Relaxed surfaces of MgZn3S4 (I-42m)

Miller indices refer to the conventional cell with roughly a = 5.5 Å, c = 10.9 Å. A slab's termination, or an adsorbate's site, needn't be the most stable one. Unless it was free, the lattice is the bulk crystal's, which may come from another functional.

A (102) slab with H added as an adsorbate (1 H, 4 Mg, 16 S and 12 Zn atoms, net moment 1 μB), relaxed in r2SCAN with the first 16 atoms held:
33
Lattice="5.459 0 0 0 15.4347 0 0 0 20.2175" pbc="T T F"
S 1.339 3.942 5.844
S 1.527 7.731 5.779
S 1.368 15.341 5.841
S 1.391 11.557 5.87
Mg 2.505 1.931 6.326
Zn 2.48 5.795 6.428
Zn 2.478 9.664 6.427
Zn 2.457 13.462 6.444
Mg 0.101 7.719 7.728
Zn 0.13 3.855 7.804
Zn 0.085 11.578 7.772
Zn 0.108 15.415 7.765
S 4.206 13.502 7.914
S 4.256 1.92 7.963
S 4.169 5.729 7.962
S 4.157 9.698 7.957
S 1.437 0.017 9.765
S 1.519 3.849 9.751
S 1.491 7.706 9.8
Zn 2.727 9.732 9.83
S 1.342 11.535 9.801
Zn 2.848 1.879 9.915
Zn 2.83 5.766 9.93
Mg 2.875 13.431 10.016
Zn 5.196 7.609 11.217
Zn 5.202 0.002 11.318
Mg 5.23 3.828 11.386
S 4.283 9.685 11.624
S 4.044 1.863 11.879
S 4.053 5.841 11.902
Zn 0.376 11.887 12.026
S 4.225 13.552 11.999
H 3.446 9.41 12.641

A (102) slab with H added as an adsorbate (1 H, 4 Mg, 16 S and 12 Zn atoms, net moment 1 μB), relaxed in r2SCAN with the first 16 atoms held:
33
Lattice="5.459 0 0 0 15.4347 0 0 0 20.2175" pbc="T T F"
S 1.339 3.942 5.844
S 1.527 7.731 5.779
S 1.368 15.341 5.841
S 1.391 11.557 5.87
Mg 2.505 1.931 6.326
Zn 2.48 5.795 6.428
Zn 2.478 9.664 6.427
Zn 2.457 13.462 6.444
Mg 0.101 7.719 7.728
Zn 0.13 3.855 7.804
Zn 0.085 11.578 7.772
Zn 0.108 15.415 7.765
S 4.206 13.502 7.914
S 4.256 1.92 7.963
S 4.169 5.729 7.962
S 4.157 9.698 7.957
S 1.425 0.034 9.759
S 1.534 3.856 9.757
Zn 2.756 5.882 9.832
S 1.438 7.732 9.815
S 1.418 11.482 9.763
Zn 2.845 1.888 9.895
Zn 2.872 9.578 9.962
Mg 2.816 13.449 9.985
Mg 5.229 3.686 11.337
Zn 5.2 11.535 11.307
Zn 5.192 15.377 11.284
S 4.276 5.896 11.649
S 4.007 1.78 11.894
S 4.094 9.684 11.892
S 4.233 13.476 11.942
Zn 0.324 8.078 11.97
H 3.428 5.819 12.689

A (102) slab (4 Mg, 16 S and 12 Zn atoms), relaxed in r2SCAN with the first 16 atoms held:
32
Lattice="5.459 0 0 0 15.4347 0 0 0 20.2175" pbc="T T F"
S 1.339 3.942 5.844
S 1.527 7.731 5.779
S 1.368 15.341 5.841
S 1.391 11.557 5.87
Mg 2.505 1.931 6.326
Zn 2.48 5.795 6.428
Zn 2.478 9.664 6.427
Zn 2.457 13.462 6.444
Mg 0.101 7.719 7.728
Zn 0.13 3.855 7.804
Zn 0.085 11.578 7.772
Zn 0.108 15.415 7.765
S 4.206 13.502 7.914
S 4.256 1.92 7.963
S 4.169 5.729 7.962
S 4.157 9.698 7.957
S 1.44 0.052 9.755
S 1.528 3.86 9.753
S 1.476 7.714 9.804
S 1.428 11.514 9.759
Zn 2.861 1.925 9.914
Zn 2.819 9.636 9.947
Zn 2.838 5.802 9.951
Mg 2.83 13.495 9.988
Zn 5.185 7.759 11.272
Zn 5.208 11.552 11.288
Zn 5.21 15.425 11.288
Mg 5.237 3.854 11.39
S 4.071 1.843 11.873
S 4.098 5.878 11.875
S 4.119 9.661 11.85
S 4.259 13.486 11.935
